Relaxed structures from a DFT study of the aqueous equilibrium [Co(H2O)6]²⁺ + S2O3²⁻ ⇌ [Co(S2O3)(H2O)5] + H2O; ligand, in any protonation state: thiosulfate

They can include metastable forms and fragments. Learned potentials proposed many of the starting structures.

A dissolved species (1 Co, 10 H, 8 O and 2 S atoms, quartet), relaxed in B3LYP-D4 in a continuum of water:
21
pbc="F F F"
Co -0.354 0.078 0.391
S 0.964 -1.93 0.199
S 2.027 -1.596 -1.545
O 1.05 -1.341 -2.633
O 2.876 -0.396 -1.331
O 2.835 -2.789 -1.813
O -2.153 -0.9 1.073
O -1.566 1.864 0.624
O -0.957 0.146 -1.661
O 0.115 0.213 2.5
O 1.265 1.394 -0.138
H -1.108 2.702 0.448
H -0.262 0.996 2.934
H -2.648 -1.354 0.372
H -1.824 -0.254 -1.831
H 1.96 0.85 -0.594
H 1.002 2.069 -0.782
H 1.067 0.252 2.688
H -1.978 1.976 1.497
H -2.016 -1.571 1.761
H -0.298 -0.406 -2.158

A dissolved species (1 Co, 8 H, 7 O and 2 S atoms, quartet), relaxed in B3LYP-D4 in a continuum of water:
18
pbc="F F F"
Co 0.006 -0.2 0.046
S -2.044 0.309 -1.213
S -0.703 1.67 -1.98
O 0.618 1.035 -1.63
O -0.86 1.837 -3.423
O -0.839 2.944 -1.244
O -0.791 -1.223 1.726
O 0.038 1.664 1.14
O 1.986 -0.502 0.798
O 0.346 -1.997 -1.047
H 2.309 0.232 1.345
H -0.538 1.678 1.922
H -0.137 -1.487 2.395
H -0.339 -2.182 -1.711
H -1.298 -2.027 1.528
H 0.434 -2.812 -0.526
H -0.304 2.363 0.542
H 2.117 -1.301 1.334

A dissolved species (1 Co, 6 H, 6 O and 2 S atoms, quartet), relaxed in B3LYP-D4 in a continuum of water:
15
pbc="F F F"
Co -0.051 -0.276 -0.321
S 1.969 -0.715 0.735
S 1.471 1.001 1.808
O 0.164 1.37 1.172
O 2.488 2.031 1.589
O 1.305 0.664 3.224
O -1.834 -0.615 0.637
O -0.237 -1.773 -1.773
O -0.234 1.249 -1.683
H -2.155 -1.528 0.713
H -1.915 -0.218 1.521
H -0.117 -2.685 -1.46
H -1.073 -1.777 -2.268
H 0.022 2.125 -1.348
H 0.198 1.149 -2.547

A dissolved species (1 Co, 10 H, 8 O and 2 S atoms, quartet), relaxed in B3LYP-D4 in a continuum of water:
21
pbc="F F F"
Co 0.094 0.359 -0.401
S 0.397 -1.989 -0.868
S -0.41 -2.877 0.817
O 0.307 -2.346 2.004
O -0.238 -4.326 0.684
O -1.846 -2.499 0.88
O -0.129 2.485 -0.081
O -0.616 0.721 -2.406
O 0.718 0.277 1.646
O 2.063 0.868 -1.161
O -1.918 0.127 0.309
H 0.015 2.759 0.839
H 0.448 3.058 -0.612
H -0.77 1.657 -2.614
H -1.45 0.272 -2.618
H 1.651 0.516 1.767
H 0.641 -0.675 1.92
H 2.456 1.64 -0.722
H 2.72 0.16 -1.063
H -2.092 0.637 1.116
H -2.042 -0.825 0.564

A dissolved species with 12 outer waters (1 Co, 34 H, 20 O and 2 S atoms, quartet), relaxed in B3LYP-D4 in a continuum of water:
57
pbc="F F F"
Co 0.032 0.387 -0.531
S -0.216 -2.053 -0.739
S -1.445 -2.532 0.811
O -0.835 -2.03 2.081
O -1.587 -3.996 0.852
O -2.758 -1.867 0.609
O 0.362 2.524 -0.446
O -0.404 0.716 -2.632
O 0.386 0.39 1.554
O 2.101 0.107 -1.065
O -2.037 0.738 -0.069
H 0.272 2.928 0.458
H 1.251 2.768 -0.797
H -0.898 1.57 -2.688
H -0.996 0.033 -3.052
H 1.313 0.564 1.853
H 0.1 -0.469 1.927
H 2.585 0.956 -1.144
H 2.592 -0.447 -0.411
H -2.157 1.272 0.754
H -2.458 -0.124 0.137
O 1.843 -3.049 2.324
H 1.648 -3.918 1.904
H 0.966 -2.614 2.34
O -3.909 -1.748 -1.92
H -4.364 -2.583 -2.104
H -3.504 -1.866 -1.032
O 2.96 0.856 2.293
H 3.3 1.635 1.826
H 3.299 0.082 1.784
O -1.474 3.225 -2.371
H -0.834 3.194 -1.622
H -1.106 3.871 -2.993
O 3.39 -1.41 0.828
H 4.237 -1.845 0.649
H 2.84 -2.065 1.34
O -2.252 -0.288 3.75
H -1.784 -0.941 3.182
H -1.725 -0.244 4.563
O -2.032 -1.085 -3.799
H -2.694 -1.366 -3.118
H -1.508 -1.882 -3.974
O -2.332 2.024 2.33
H -2.304 1.218 2.912
H -3.178 2.458 2.516
O 0.845 -5.38 1.133
H -0.03 -4.96 0.976
H 1.197 -5.554 0.247
O 2.766 2.714 -1.715
H 2.498 2.501 -2.645
H 3.485 3.36 -1.766
O -0.101 3.587 1.993
H 0.576 3.328 2.636
H -0.893 3.042 2.222
O 1.714 1.815 -4.057
H 2.27 1.141 -4.476
H 0.987 1.311 -3.619
